Relaxed crystal structures

ZnTe (P63mc), relaxed in PBE:
{"group": "P6_3mc", "cell": {"a": 4.359, "c": 7.171}, "sites": [["Zn", "2b", "1/3", "2/3", 0], ["Te", "2b", "1/3", "2/3", 0.3738]]}

ZnO (P63mc), relaxed in PBE:
{"group": "P6_3mc", "cell": {"a": 3.279, "c": 5.293}, "sites": [["Zn", "2b", "1/3", "2/3", 0], ["O", "2b", "1/3", "2/3", 0.3791]]}

ZnSe (P63mc), relaxed in PBE:
{"group": "P6_3mc", "cell": {"a": 4.049, "c": 6.644}, "sites": [["Zn", "2b", "1/3", "2/3", 0], ["Se", "2b", "1/3", "2/3", 0.3743]]}

MgTe (P63mc), relaxed in PBE:
{"group": "P6_3mc", "cell": {"a": 4.612, "c": 7.495}, "sites": [["Mg", "2b", "1/3", "2/3", 0], ["Te", "2b", "1/3", "2/3", 0.3768]]}

GaN (P63mc), relaxed in PBE:
{"group": "P6_3mc", "cell": {"a": 3.218, "c": 5.243}, "sites": [["Ga", "2b", "1/3", "2/3", 0], ["N", "2b", "1/3", "2/3", 0.3768]]}

LaN (P63mc), relaxed in PBE:
{"group": "P6_3mc", "cell": {"a": 4.127, "c": 5.997}, "sites": [["La", "2b", "1/3", "2/3", 0], ["N", "2b", "1/3", "2/3", 0.4105]]}

LaN (Fm-3m), relaxed in PBE:
{"group": "Fm-3m", "cell": {"a": 5.311}, "sites": [["La", "4a", 0, 0, 0], ["N", "4b", 0.5, 0.5, 0.5]]}

PrN (P63mc), relaxed in PBE:
{"group": "P6_3mc", "cell": {"a": 4.196, "c": 5.498}, "sites": [["Pr", "2b", "1/3", "2/3", 0], ["N", "2b", "1/3", "2/3", 0.4479]]}

BaO (P63mc), relaxed in PBE:
{"group": "P6_3mc", "cell": {"a": 4.341, "c": 6.447}, "sites": [["Ba", "2b", "1/3", "2/3", 0], ["O", "2b", "1/3", "2/3", 0.4013]]}
